Relaxed point defects in ZrSn3O8 (P-421m)

Each is one defect in a periodic cell, named by the atoms that it adds and removes. Nearby atoms may have rearranged, and its site needn't be the most stable one. Unless it was free, the lattice is the bulk crystal's, which may come from another functional.

One O vacancy (O127Sn48Zr16, charge +2), loosely relaxed in r2SCAN:
191
Lattice="9.5772 0 0 0 9.5772 0 0 0 25.7341" pbc="T T T"
O 3.308 0.933 0.829
O 8.117 0.936 0.809
Zr 0 2.396 0.803
Zr 4.785 2.386 0.806
O 1.465 3.861 0.775
O 6.254 3.855 0.823
O 3.328 5.723 0.805
O 8.114 5.704 0.829
Zr 4.803 7.198 0.805
Zr 9.567 7.181 0.805
O 1.459 8.65 0.824
O 6.269 8.665 0.836
Zr 7.219 0.038 2.427
Zr 2.373 4.769 2.353
Zr 7.174 4.778 2.436
Zr 2.383 9.57 2.436
O 0.929 1.486 2.507
O 5.721 1.475 2.493
O 3.852 3.316 2.496
O 8.668 3.325 2.507
O 0.92 6.248 2.496
O 5.736 6.269 2.477
O 3.873 8.132 2.477
O 8.656 8.117 2.493
O 3.377 5.773 3.978
O 3.324 0.931 4.116
Sn 0.019 2.415 4.101
Sn 4.778 2.384 4.083
O 6.24 3.837 4.126
O 1.48 3.876 4.109
O 8.112 5.72 4.116
Sn 4.816 7.211 4.057
Sn 9.565 7.175 4.083
O 1.441 8.636 4.126
O 6.246 8.642 4.082
O 8.133 0.953 4.151
Sn 2.512 4.908 5.522
O 5.701 1.457 5.694
O 3.791 3.328 5.72
Sn 7.173 4.795 5.689
O 0.931 6.187 5.72
O 5.655 6.21 5.696
O 3.815 8.051 5.696
O 8.638 8.099 5.694
Sn 7.134 9.531 5.663
Sn 2.4 9.568 5.689
O 0.981 1.541 5.755
O 8.723 3.377 5.755
O 8.023 0.844 7.291
O 3.345 0.899 7.29
Sn 9.409 2.228 7.286
Sn 4.787 2.382 7.284
O 6.262 3.833 7.29
O 3.221 5.618 7.285
O 8.08 5.742 7.29
Sn 4.778 7.173 7.284
Sn 9.563 7.182 7.284
O 6.224 8.62 7.291
O 1.438 8.658 7.29
O 0.98 1.547 8.824
O 8.729 3.376 8.824
O 5.697 1.462 8.883
O 3.793 3.323 8.857
Sn 7.173 4.796 8.881
O 0.927 6.188 8.856
O 5.65 6.212 8.881
O 3.816 8.046 8.881
O 8.644 8.094 8.883
Sn 7.135 9.532 8.907
Sn 2.4 9.569 8.881
Sn 2.507 4.904 9.035
O 8.122 0.941 10.433
O 3.318 0.923 10.461
Sn 0.017 2.413 10.473
Sn 4.781 2.386 10.491
O 6.254 3.846 10.454
O 1.492 3.887 10.476
O 8.104 5.714 10.461
Sn 4.814 7.209 10.514
Sn 9.568 7.176 10.49
O 1.45 8.65 10.454
O 6.254 8.65 10.494
O 3.363 5.759 10.588
O 0.936 1.478 12.049
O 8.66 3.332 12.049
Sn 2.389 -0.001 12.079
Sn 7.206 0.024 12.086
O 5.725 1.466 12.062
O 3.854 3.325 12.064
Sn 2.388 4.784 12.148
Sn 7.181 4.785 12.078
O 0.929 6.25 12.064
O 5.735 6.261 12.076
O 3.865 8.131 12.076
O 8.648 8.12 12.062
O 3.319 0.937 13.657
O 8.122 0.94 13.664
Sn 0 2.395 13.675
Sn 4.79 2.391 13.677
O 1.458 3.854 13.691
O 6.256 3.854 13.657
O 3.331 5.727 13.689
O 8.118 5.714 13.657
Sn 4.799 7.195 13.682
Sn 9.573 7.185 13.677
O 1.458 8.651 13.657
O 6.263 8.659 13.656
Sn 2.395 0.003 15.267
Sn 7.183 0.001 15.271
O 0.93 1.464 15.255
O 5.721 1.464 15.256
O 3.859 3.328 15.257
O 8.646 3.326 15.255
Sn 2.399 4.795 15.291
Sn 7.185 4.79 15.267
O 0.933 6.255 15.257
O 5.726 6.258 15.259
O 3.862 8.121 15.259
O 8.645 8.116 15.256
O 3.325 0.934 16.852
O 8.114 0.933 16.852
Sn 0 2.395 16.857
Sn 4.79 2.396 16.858
O 1.464 3.859 16.861
O 6.252 3.861 16.852
O 3.33 5.725 16.864
O 8.116 5.721 16.852
Sn 0.001 7.185 16.859
Sn 4.792 7.188 16.861
O 1.465 8.648 16.852
O 6.253 8.649 16.855
O 0.931 1.464 18.447
O 5.721 1.465 18.448
O 3.858 3.328 18.449
O 8.646 3.327 18.447
O 0.933 6.254 18.449
O 5.723 6.255 18.45
O 3.859 8.119 18.45
O 8.646 8.117 18.448
Sn 2.395 0.002 18.45
Sn 7.184 0.002 18.451
Sn 2.395 4.791 18.455
Sn 7.184 4.79 18.451
O 3.328 0.938 20.046
O 8.119 0.938 20.044
Sn 0 2.395 20.039
Sn 4.79 2.396 20.04
O 1.459 3.854 20.044
O 6.249 3.856 20.047
O 3.331 5.726 20.046
O 8.12 5.724 20.046
Sn 0 7.185 20.04
Sn 4.791 7.186 20.041
O 1.461 8.644 20.047
O 6.251 8.646 20.046
Sn 2.394 0.002 21.632
Sn 7.187 0.005 21.628
O 0.937 1.457 21.643
O 5.729 1.458 21.643
O 3.85 3.334 21.643
O 8.639 3.333 21.643
Sn 2.394 4.789 21.622
Sn 7.184 4.789 21.632
O 0.939 6.246 21.643
O 5.732 6.249 21.643
O 3.854 8.127 21.643
O 8.64 8.124 21.643
O 1.473 3.869 23.249
O 3.324 5.72 23.238
O 3.314 0.927 23.258
O 8.106 0.925 23.257
Zr -0.001 2.395 23.262
Zr 4.788 2.395 23.26
O 6.259 3.867 23.257
O 8.109 5.71 23.258
Zr 0 7.184 23.26
Zr 4.796 7.191 23.257
O 1.471 8.655 23.258
O 6.263 8.659 23.25
Zr 2.392 0.001 24.892
O 0.924 1.466 24.927
O 5.709 1.462 24.927
O 3.865 3.327 24.925
O 8.648 3.32 24.927
Zr 2.41 4.806 24.857
Zr 7.183 4.788 24.891
O 0.931 6.261 24.926
O 5.724 6.266 24.924
O 3.87 8.119 24.924
O 8.643 8.106 24.926
Zr 7.176 9.572 24.885

One O vacancy (O127Sn48Zr16, charge +1, atomic moments summing to 0.7 μB), loosely relaxed in r2SCAN:
191
Lattice="9.5772 0 0 0 9.5772 0 0 0 25.7341" pbc="T T T"
O 3.313 0.93 0.823
O 8.115 0.934 0.808
Zr 0.003 2.399 0.813
Zr 4.785 2.389 0.817
O 1.469 3.865 0.796
O 6.254 3.858 0.814
O 3.326 5.722 0.808
O 8.111 5.709 0.823
Zr 4.797 7.194 0.817
Zr 9.57 7.181 0.817
O 1.462 8.65 0.814
O 6.264 8.66 0.828
Zr 7.207 0.026 2.44
Zr 2.386 4.783 2.405
Zr 7.173 4.779 2.445
Zr 2.383 9.569 2.445
O 0.925 1.477 2.491
O 5.72 1.475 2.486
O 3.861 3.32 2.487
O 8.658 3.321 2.491
O 0.924 6.257 2.487
O 5.718 6.259 2.478
O 3.863 8.114 2.478
O 8.656 8.116 2.486
O 3.329 0.932 4.098
O 8.131 0.95 4.125
Sn 0.014 2.409 4.095
Sn 4.782 2.388 4.088
O 6.245 3.841 4.112
O 1.468 3.864 4.091
O 3.345 5.741 4.059
O 8.113 5.726 4.098
Sn 4.797 7.193 4.074
Sn 9.569 7.179 4.088
O 1.444 8.641 4.112
O 6.243 8.639 4.082
Sn 2.442 4.838 5.626
O 0.976 1.519 5.721
O 5.716 1.456 5.687
O 3.822 3.313 5.707
O 8.701 3.372 5.721
Sn 7.178 4.798 5.688
O 0.916 6.218 5.707
O 5.69 6.232 5.686
O 3.836 8.086 5.686
O 8.637 8.113 5.688
Sn 2.402 9.574 5.687
Sn 7.155 9.552 5.672
O 3.345 0.905 7.286
O 8.072 0.892 7.287
Sn 9.489 2.308 7.286
Sn 4.796 2.382 7.284
O 6.267 3.839 7.286
O 3.292 5.689 7.283
O 8.086 5.741 7.286
Sn 4.788 7.184 7.282
Sn 9.563 7.192 7.284
O 6.24 8.636 7.285
O 1.443 8.663 7.286
O 0.971 1.521 8.853
O 5.715 1.459 8.883
O 3.828 3.305 8.864
O 8.703 3.367 8.853
Sn 2.418 4.813 8.922
Sn 7.177 4.797 8.882
O 0.909 6.224 8.864
O 5.686 6.234 8.88
O 3.838 8.082 8.88
O 8.64 8.111 8.883
Sn 2.401 9.573 8.882
Sn 7.154 9.55 8.897
O 3.323 0.924 10.472
O 8.118 0.936 10.453
Sn 0.008 2.404 10.481
Sn 4.785 2.388 10.484
O 6.256 3.849 10.463
O 1.471 3.866 10.489
O 3.324 5.72 10.494
O 8.105 5.719 10.472
Sn 4.788 7.184 10.493
Sn 9.57 7.181 10.484
O 6.247 8.642 10.486
O 1.453 8.652 10.463
Sn 7.192 0.011 12.079
O 0.93 1.466 12.065
O 5.722 1.464 12.068
O 3.859 3.326 12.069
O 8.648 3.326 12.065
Sn 2.392 4.787 12.106
Sn 7.179 4.786 12.076
O 5.716 6.248 12.072
O 0.931 6.254 12.069
O 3.853 8.111 12.072
O 8.646 8.118 12.068
Sn 2.39 9.574 12.076
O 3.322 0.932 13.663
O 8.116 0.934 13.666
Sn 0 2.395 13.673
Sn 4.788 2.393 13.672
O 1.462 3.857 13.679
O 6.253 3.856 13.665
O 3.326 5.721 13.676
O 8.113 5.718 13.662
Sn 4.792 7.187 13.674
Sn 9.575 7.184 13.672
O 1.461 8.649 13.665
O 6.256 8.651 13.662
Sn 2.395 0.002 15.265
Sn 7.182 0 15.267
O 0.931 1.464 15.26
O 5.72 1.464 15.26
O 3.858 3.326 15.261
O 8.646 3.326 15.26
Sn 2.396 4.791 15.276
Sn 7.184 4.79 15.265
O 0.931 6.254 15.261
O 5.722 6.256 15.261
O 3.86 8.117 15.261
O 8.646 8.115 15.26
O 3.326 0.933 16.856
O 8.114 0.932 16.855
Sn 0 2.395 16.856
Sn 4.79 2.396 16.857
O 1.464 3.86 16.861
O 6.253 3.861 16.856
O 3.327 5.722 16.86
O 8.115 5.721 16.856
Sn 0.001 7.185 16.856
Sn 4.79 7.186 16.857
O 1.465 8.648 16.856
O 6.253 8.648 16.857
Sn 2.395 0.002 18.451
Sn 7.184 0.002 18.451
O 0.932 1.465 18.45
O 5.721 1.465 18.45
O 3.859 3.328 18.451
O 8.647 3.327 18.45
Sn 2.396 4.791 18.453
Sn 7.184 4.791 18.451
O 0.933 6.254 18.451
O 5.722 6.255 18.451
O 3.859 8.117 18.451
O 8.647 8.116 18.45
O 3.329 0.937 20.047
O 8.119 0.937 20.046
Sn 0.001 2.396 20.042
Sn 4.79 2.396 20.042
O 1.461 3.856 20.046
O 6.249 3.857 20.048
O 3.33 5.726 20.047
O 8.119 5.724 20.048
Sn 0.001 7.185 20.043
Sn 4.791 7.186 20.043
O 1.461 8.645 20.048
O 6.251 8.646 20.048
Sn 2.395 0.002 21.635
Sn 7.187 0.005 21.633
O 0.939 1.458 21.643
O 5.729 1.459 21.643
O 3.851 3.335 21.642
O 8.639 3.334 21.642
Sn 2.395 4.79 21.629
Sn 7.184 4.79 21.635
O 0.94 6.246 21.643
O 5.731 6.248 21.642
O 3.853 8.126 21.642
O 8.64 8.125 21.643
O 3.322 5.718 23.245
O 3.317 0.927 23.255
O 8.108 0.926 23.256
Zr 0.001 2.397 23.268
Zr 4.789 2.397 23.267
O 1.473 3.869 23.251
O 6.26 3.868 23.256
O 8.109 5.712 23.255
Zr 0 7.185 23.267
Zr 4.794 7.19 23.265
O 1.472 8.656 23.256
O 6.262 8.658 23.251
Zr 2.394 0.003 24.899
O 0.927 1.47 24.923
O 5.71 1.463 24.923
O 3.864 3.325 24.922
O 8.651 3.323 24.923
Zr 2.405 4.801 24.88
Zr 7.183 4.791 24.899
O 0.929 6.26 24.923
O 5.721 6.265 24.922
O 3.868 8.117 24.921
O 8.644 8.106 24.923
Zr 7.178 9.575 24.895

One Zr vacancy (O128Sn48Zr15, charge -4), loosely relaxed in r2SCAN:
191
Lattice="9.5772 0 0 0 9.5772 0 0 0 25.7341" pbc="T T T"
O 3.354 0.911 0.799
O 8.091 0.907 0.811
Zr 4.79 2.396 0.831
O 1.49 3.878 0.803
O 6.222 3.882 0.802
O 3.32 5.713 0.818
O 8.093 5.749 0.801
Zr 0.002 7.185 0.832
Zr 4.788 7.183 0.847
O 1.489 8.614 0.804
O 6.259 8.652 0.812
Zr 2.345 0.055 2.422
Zr 7.274 0.091 2.381
Zr 2.297 4.69 2.381
Zr 7.237 4.738 2.424
O 5.728 1.498 2.497
O 3.847 3.287 2.499
O 0.893 6.239 2.497
O 5.721 6.252 2.492
O 3.86 8.115 2.491
O 8.682 8.122 2.497
O 1.018 1.388 2.711
O 8.564 3.405 2.712
O 3.405 0.896 4.141
O 8.113 0.926 4.147
Sn 4.789 2.394 4.096
Sn 9.576 2.393 4.057
O 1.463 3.86 4.15
O 6.174 3.891 4.14
O 3.337 5.73 4.103
O 8.082 5.796 4.141
Sn 0.001 7.182 4.095
Sn 4.788 7.181 4.064
O 1.495 8.57 4.138
O 6.239 8.633 4.106
O 0.94 1.454 5.732
O 5.735 1.471 5.728
O 3.844 3.317 5.729
O 8.636 3.332 5.732
Sn 2.413 4.806 5.662
Sn 7.182 4.789 5.666
O 0.926 6.239 5.728
O 5.72 6.251 5.725
O 3.856 8.111 5.726
O 8.654 8.127 5.728
Sn 2.395 9.575 5.665
Sn 7.166 9.559 5.663
O 3.333 0.924 7.314
O 8.111 0.926 7.308
Sn 0.001 2.394 7.265
Sn 4.789 2.393 7.279
O 1.467 3.861 7.308
O 6.245 3.862 7.314
O 3.328 5.72 7.316
O 8.109 5.725 7.314
Sn 0 7.182 7.279
Sn 4.789 7.182 7.273
O 1.468 8.639 7.314
O 6.25 8.644 7.316
Sn 2.395 -0.001 8.869
Sn 7.187 0.003 8.869
O 0.931 1.463 8.901
O 5.721 1.464 8.905
O 3.857 3.322 8.905
O 8.647 3.324 8.901
Sn 2.391 4.784 8.869
Sn 7.184 4.787 8.869
O 0.93 6.251 8.905
O 5.72 6.252 8.904
O 3.858 8.112 8.904
O 8.648 8.113 8.905
O 3.325 0.929 10.489
O 8.114 0.929 10.49
Sn 0 2.393 10.467
Sn 4.789 2.393 10.471
O 1.464 3.858 10.491
O 6.254 3.858 10.489
O 3.323 5.716 10.488
O 8.113 5.717 10.489
Sn 0.001 7.182 10.471
Sn 4.789 7.182 10.469
O 1.465 8.647 10.49
O 6.255 8.648 10.488
Sn 2.394 -0.001 12.066
O 0.93 1.464 12.076
O 5.719 1.464 12.076
O 3.86 3.323 12.076
O 8.648 3.322 12.076
Sn 2.395 4.788 12.067
Sn 7.184 4.787 12.066
O 0.93 6.253 12.076
O 5.718 6.253 12.076
O 3.859 8.111 12.076
O 8.648 8.111 12.076
Sn 7.183 9.576 12.067
O 3.324 0.929 13.662
O 8.112 0.928 13.663
Sn 0 2.393 13.667
Sn 4.789 2.394 13.665
O 1.466 3.859 13.663
O 6.254 3.858 13.662
O 3.324 5.717 13.663
O 8.113 5.717 13.662
Sn 0 7.182 13.665
Sn 4.789 7.182 13.666
O 1.465 8.647 13.662
O 6.254 8.647 13.663
O 5.718 1.464 15.248
O 3.859 3.323 15.248
O 0.93 6.252 15.248
O 5.718 6.252 15.249
O 3.859 8.112 15.249
O 8.648 8.112 15.248
Sn 2.394 0 15.262
Sn 7.183 -0.001 15.265
O 0.929 1.464 15.252
O 8.648 3.322 15.252
Sn 2.394 4.788 15.265
Sn 7.184 4.787 15.262
O 3.325 0.929 16.834
O 8.113 0.929 16.836
O 1.464 3.857 16.837
O 6.253 3.858 16.834
O 3.323 5.717 16.838
O 8.113 5.718 16.834
O 1.464 8.646 16.834
O 6.254 8.648 16.838
Sn 0 2.394 16.869
Sn 4.789 2.394 16.858
Sn 0 7.182 16.858
Sn 4.789 7.182 16.862
O 0.931 1.462 18.429
O 5.721 1.464 18.42
O 3.856 3.323 18.42
O 8.646 3.324 18.429
O 0.929 6.249 18.42
O 5.719 6.251 18.422
O 3.858 8.113 18.422
O 8.649 8.115 18.42
Sn 2.394 -0.001 18.457
Sn 7.186 0.002 18.462
Sn 2.392 4.785 18.462
Sn 7.184 4.787 18.457
O 3.339 0.927 20.007
O 8.111 0.928 20.021
O 1.466 3.859 20.021
O 6.238 3.861 20.008
O 3.328 5.722 20.015
O 8.11 5.734 20.007
O 1.468 8.631 20.008
O 6.249 8.642 20.014
Sn 0 2.393 20.082
Sn 4.788 2.394 20.054
Sn 0.001 7.182 20.054
Sn 4.789 7.182 20.064
O 0.952 1.441 21.594
O 5.739 1.464 21.599
O 3.839 3.322 21.6
O 8.626 3.345 21.597
Sn 7.182 4.789 21.648
O 0.928 6.229 21.599
O 5.729 6.243 21.601
O 3.851 8.124 21.599
O 8.649 8.133 21.6
Sn 2.395 0 21.65
Sn 2.406 4.798 21.666
Sn 7.171 9.564 21.664
O 3.385 0.885 23.206
O 8.096 0.919 23.211
O 1.48 3.87 23.216
O 6.194 3.903 23.204
O 3.325 5.719 23.235
O 8.069 5.778 23.204
O 1.515 8.58 23.202
O 6.254 8.647 23.237
Zr 4.791 2.393 23.299
Zr 0.003 7.183 23.299
Zr 4.788 7.186 23.342
Zr 0.002 2.394 23.4
O 0.991 1.37 24.714
O 8.568 3.4 24.72
Zr 2.359 0.037 24.914
O 5.722 1.488 24.905
O 3.861 3.301 24.902
Zr 7.216 4.759 24.915
O 0.907 6.251 24.904
O 5.708 6.262 24.917
O 3.865 8.101 24.919
O 8.674 8.113 24.903
Zr 7.272 0.085 24.979
Zr 2.317 4.708 24.98

One Zr vacancy (O128Sn48Zr15, charge -3, atomic moments summing to 0.9 μB), loosely relaxed in r2SCAN:
191
Lattice="9.5772 0 0 0 9.5772 0 0 0 25.7341" pbc="T T T"
O 3.351 0.913 0.803
O 8.093 0.909 0.817
Zr 4.789 2.395 0.826
O 1.488 3.877 0.809
O 6.225 3.878 0.806
O 3.321 5.714 0.818
O 8.095 5.747 0.805
Zr 0.001 7.184 0.827
Zr 4.79 7.183 0.835
O 1.485 8.618 0.808
O 6.259 8.651 0.812
Zr 2.359 0.038 2.417
Zr 7.265 0.081 2.386
Zr 2.307 4.7 2.385
Zr 7.222 4.751 2.417
O 5.725 1.495 2.496
O 3.849 3.29 2.497
O 0.896 6.242 2.496
O 5.719 6.255 2.491
O 3.863 8.112 2.491
O 8.679 8.119 2.497
O 1.01 1.393 2.711
O 8.574 3.4 2.71
O 3.391 0.901 4.129
O 8.114 0.929 4.139
Sn -0.001 2.393 4.079
Sn 4.789 2.394 4.097
O 1.462 3.857 4.141
O 6.187 3.886 4.128
O 3.336 5.729 4.1
O 8.086 5.783 4.128
Sn 0.001 7.182 4.096
Sn 4.788 7.181 4.07
O 1.492 8.581 4.127
O 6.24 8.634 4.103
O 0.94 1.453 5.728
O 5.733 1.471 5.717
O 3.845 3.316 5.717
O 8.637 3.332 5.728
Sn 2.413 4.807 5.668
Sn 7.181 4.789 5.674
O 0.924 6.239 5.717
O 5.72 6.25 5.716
O 3.856 8.112 5.716
O 8.655 8.126 5.717
Sn 2.396 9.574 5.674
Sn 7.165 9.558 5.669
O 3.332 0.924 7.306
O 8.11 0.925 7.3
Sn 0 2.393 7.273
Sn 4.789 2.393 7.28
O 1.468 3.861 7.3
O 6.245 3.862 7.306
O 3.327 5.72 7.308
O 8.109 5.725 7.306
Sn 0 7.182 7.28
Sn 4.789 7.182 7.276
O 1.469 8.639 7.306
O 6.25 8.644 7.309
Sn 7.187 0.003 8.872
O 0.931 1.463 8.896
O 5.72 1.464 8.897
O 3.858 3.322 8.897
O 8.647 3.324 8.896
Sn 2.391 4.784 8.872
Sn 7.183 4.788 8.873
O 0.929 6.251 8.897
O 5.719 6.252 8.896
O 3.859 8.112 8.896
O 8.648 8.113 8.897
Sn 2.395 9.576 8.873
O 3.325 0.929 10.484
O 8.114 0.929 10.485
Sn 0 2.393 10.471
Sn 4.789 2.393 10.472
O 1.464 3.858 10.486
O 6.253 3.858 10.484
O 3.323 5.716 10.482
O 8.113 5.717 10.484
Sn 0 7.182 10.472
Sn 4.789 7.182 10.47
O 1.464 8.647 10.484
O 6.254 8.648 10.483
Sn 2.395 -0.001 12.067
O 0.93 1.464 12.075
O 5.719 1.464 12.073
O 3.859 3.323 12.073
O 8.648 3.323 12.075
Sn 2.395 4.788 12.067
Sn 7.183 4.787 12.067
O 0.93 6.253 12.073
O 5.719 6.253 12.073
O 3.859 8.111 12.073
O 8.647 8.111 12.073
Sn 7.183 9.576 12.067
O 3.324 0.928 13.662
O 8.112 0.928 13.663
Sn 0 2.393 13.667
Sn 4.789 2.394 13.664
O 1.465 3.859 13.663
O 6.254 3.858 13.662
O 3.324 5.717 13.663
O 8.113 5.717 13.662
Sn 0 7.182 13.664
Sn 4.789 7.182 13.665
O 1.465 8.647 13.662
O 6.254 8.647 13.663
O 5.718 1.464 15.25
O 3.859 3.323 15.25
O 0.93 6.252 15.25
O 8.648 8.111 15.25
Sn 2.394 -0.001 15.262
Sn 7.183 -0.001 15.264
O 0.93 1.464 15.254
O 8.648 3.322 15.254
Sn 2.394 4.788 15.264
Sn 7.184 4.787 15.262
O 5.719 6.252 15.251
O 3.859 8.111 15.252
O 3.325 0.929 16.839
O 8.113 0.929 16.841
O 1.464 3.858 16.842
O 6.253 3.858 16.839
O 3.323 5.716 16.843
O 8.113 5.718 16.839
O 1.465 8.646 16.839
O 6.255 8.648 16.843
Sn 0 2.394 16.868
Sn 4.789 2.394 16.856
Sn 0 7.182 16.856
Sn 4.789 7.182 16.861
O 0.931 1.463 18.437
O 5.721 1.465 18.427
O 3.857 3.322 18.427
O 8.647 3.323 18.437
O 0.929 6.25 18.427
O 5.719 6.252 18.429
O 3.859 8.112 18.429
O 8.649 8.114 18.427
Sn 2.394 -0.001 18.455
Sn 7.186 0.002 18.461
Sn 2.392 4.785 18.461
Sn 7.184 4.787 18.455
O 3.339 0.927 20.015
O 8.111 0.927 20.029
O 1.467 3.859 20.029
O 6.238 3.862 20.015
O 3.329 5.722 20.022
O 8.11 5.733 20.015
O 1.468 8.631 20.016
O 6.25 8.642 20.022
Sn 0 2.393 20.079
Sn 4.789 2.394 20.052
Sn 0.001 7.182 20.052
Sn 4.789 7.182 20.061
Sn 2.395 0 21.645
O 0.951 1.443 21.604
O 5.738 1.465 21.609
O 3.839 3.321 21.61
O 8.627 3.345 21.604
Sn 7.183 4.789 21.644
O 0.928 6.231 21.609
O 5.729 6.244 21.609
O 3.851 8.124 21.608
O 8.651 8.133 21.61
Sn 2.407 4.799 21.662
Sn 7.171 9.564 21.661
O 3.381 0.886 23.214
O 8.098 0.92 23.217
O 1.479 3.87 23.222
O 6.197 3.903 23.212
O 3.323 5.717 23.241
O 8.07 5.775 23.213
O 1.513 8.586 23.211
O 6.256 8.65 23.244
Zr 4.791 2.393 23.29
Zr 0.002 7.182 23.29
Zr 4.789 7.185 23.33
Zr 0 2.396 23.385
O 0.991 1.377 24.723
O 8.572 3.395 24.728
Zr 2.363 0.032 24.907
O 5.722 1.487 24.91
O 3.86 3.302 24.907
Zr 7.216 4.758 24.907
O 0.908 6.252 24.909
O 5.708 6.262 24.92
O 3.866 8.1 24.921
O 8.672 8.115 24.908
Zr 7.27 0.084 24.972
Zr 2.319 4.711 24.972

One Sn vacancy (O128Sn47Zr16, charge -4), loosely relaxed in r2SCAN:
191
Lattice="9.5772 0 0 0 9.5772 0 0 0 25.7341" pbc="T T T"
O 3.397 0.875 0.766
O 8.107 0.914 0.766
O 1.47 3.877 0.762
O 6.183 3.911 0.767
O 3.326 5.718 0.791
O 8.064 5.785 0.769
O 1.512 8.583 0.77
O 6.251 8.649 0.787
Zr 0 2.395 0.947
Zr 4.789 2.394 0.852
Zr 0.001 7.182 0.852
Zr 4.787 7.185 0.868
O 1.03 1.398 2.237
O 8.557 3.401 2.238
Zr 2.366 0.029 2.493
Zr 7.285 0.102 2.544
O 5.725 1.503 2.471
O 3.852 3.286 2.47
Zr 2.289 4.682 2.544
Zr 7.21 4.761 2.494
O 0.893 6.248 2.472
O 5.711 6.262 2.45
O 3.867 8.106 2.451
O 8.684 8.117 2.471
O 3.389 0.902 4.097
O 8.057 0.87 4.114
Sn 4.788 2.395 4.106
O 1.52 3.917 4.116
O 6.189 3.887 4.097
O 3.36 5.753 4.093
O 8.087 5.781 4.096
Sn 0 7.183 4.106
Sn 4.788 7.183 4.077
O 1.489 8.587 4.096
O 6.217 8.612 4.095
Sn 2.385 0.01 5.7
Sn 7.194 0.011 5.674
O 5.717 1.466 5.717
O 3.861 3.323 5.717
Sn 2.383 4.778 5.674
Sn 7.192 4.78 5.7
O 5.725 6.247 5.707
O 0.93 6.257 5.717
O 3.851 8.118 5.707
O 8.647 8.109 5.717
O 1.019 1.382 5.802
O 8.56 3.409 5.802
Sn 0 2.395 7.119
O 3.406 0.88 7.344
O 8.1 0.916 7.313
Sn 4.788 2.394 7.288
O 1.477 3.874 7.314
O 6.172 3.908 7.344
O 3.329 5.723 7.305
O 8.064 5.799 7.343
Sn 0 7.183 7.288
Sn 4.788 7.183 7.275
O 1.512 8.568 7.343
O 6.247 8.643 7.305
Sn 2.384 0.01 8.873
Sn 7.187 0.004 8.867
O 0.931 1.464 8.883
O 5.736 1.477 8.918
O 3.841 3.312 8.918
O 8.646 3.325 8.883
Sn 2.39 4.785 8.868
Sn 7.193 4.779 8.873
O 0.918 6.237 8.918
O 5.718 6.254 8.914
O 3.858 8.112 8.914
O 8.659 8.13 8.918
Sn 0 2.395 10.424
O 3.332 0.926 10.504
O 8.112 0.929 10.499
Sn 4.789 2.395 10.474
O 1.465 3.86 10.499
O 6.245 3.863 10.505
O 3.323 5.717 10.497
O 8.109 5.726 10.504
Sn 0 7.183 10.474
Sn 4.788 7.183 10.467
O 1.468 8.641 10.505
O 6.254 8.649 10.497
Sn 2.392 0.003 12.066
Sn 7.184 0.002 12.063
O 0.929 1.466 12.073
O 5.719 1.465 12.091
O 3.858 3.324 12.091
O 8.648 3.323 12.073
Sn 2.393 4.788 12.064
Sn 7.185 4.787 12.066
O 0.93 6.253 12.091
O 5.719 6.254 12.089
O 3.859 8.113 12.089
O 8.647 8.113 12.091
Sn 0 2.395 13.648
O 3.324 0.93 13.676
O 8.113 0.929 13.673
Sn 4.789 2.395 13.665
O 1.465 3.86 13.674
O 6.254 3.859 13.676
O 3.323 5.718 13.674
O 8.113 5.718 13.676
Sn 0 7.183 13.665
Sn 4.789 7.183 13.663
O 1.464 8.649 13.676
O 6.254 8.649 13.674
Sn 2.393 0.002 15.261
Sn 7.184 0.001 15.26
O 0.929 1.467 15.255
O 5.718 1.465 15.262
O 3.859 3.324 15.262
O 8.649 3.323 15.255
Sn 2.394 4.789 15.26
Sn 7.185 4.788 15.261
O 0.93 6.254 15.262
O 5.719 6.254 15.261
O 3.859 8.113 15.261
O 8.648 8.112 15.262
O 3.324 0.93 16.847
O 8.112 0.929 16.847
O 1.465 3.86 16.847
O 6.254 3.859 16.848
O 3.324 5.718 16.847
O 8.113 5.718 16.848
O 1.464 8.649 16.848
O 6.254 8.649 16.848
Sn 0 2.395 16.854
Sn 4.789 2.395 16.858
Sn 0 7.183 16.858
Sn 4.789 7.183 16.857
O 0.93 1.466 18.433
O 5.719 1.465 18.434
O 3.859 3.325 18.434
O 8.648 3.324 18.433
O 0.931 6.254 18.434
O 5.719 6.254 18.433
O 3.859 8.113 18.433
O 8.647 8.113 18.434
Sn 2.394 0.001 18.456
Sn 7.183 0 18.457
Sn 2.395 4.789 18.457
Sn 7.184 4.788 18.456
O 3.33 0.933 20.022
O 8.117 0.934 20.022
O 1.461 3.856 20.022
O 6.248 3.857 20.022
O 3.326 5.72 20.025
O 8.116 5.724 20.022
O 1.462 8.644 20.022
O 6.252 8.647 20.026
Sn 0 2.395 20.061
Sn 4.789 2.395 20.055
Sn 0 7.184 20.055
Sn 4.789 7.183 20.056
O 0.944 1.453 21.608
O 5.733 1.458 21.609
O 3.845 3.331 21.609
O 8.634 3.338 21.608
O 0.937 6.24 21.609
O 5.731 6.243 21.603
O 3.847 8.125 21.604
O 8.64 8.126 21.609
Sn 2.395 0.001 21.652
Sn 7.189 0.006 21.656
Sn 2.389 4.783 21.656
Sn 7.183 4.79 21.652
O 3.34 0.915 23.221
O 8.109 0.925 23.225
O 1.469 3.865 23.227
O 6.238 3.875 23.22
O 3.323 5.716 23.218
O 8.099 5.733 23.22
O 1.478 8.634 23.219
O 6.255 8.651 23.219
Zr 0.001 2.395 23.335
Zr 4.789 2.395 23.306
Zr 0.001 7.184 23.306
Zr 4.789 7.183 23.31
Zr 2.389 0.005 24.946
O 0.944 1.452 24.859
O 5.734 1.488 24.888
O 3.845 3.303 24.889
O 8.632 3.337 24.859
Zr 7.186 4.785 24.945
O 0.912 6.245 24.888
O 5.713 6.261 24.875
O 3.861 8.104 24.874
O 8.667 8.123 24.888
Zr 2.419 4.813 24.96
Zr 7.162 9.556 24.96
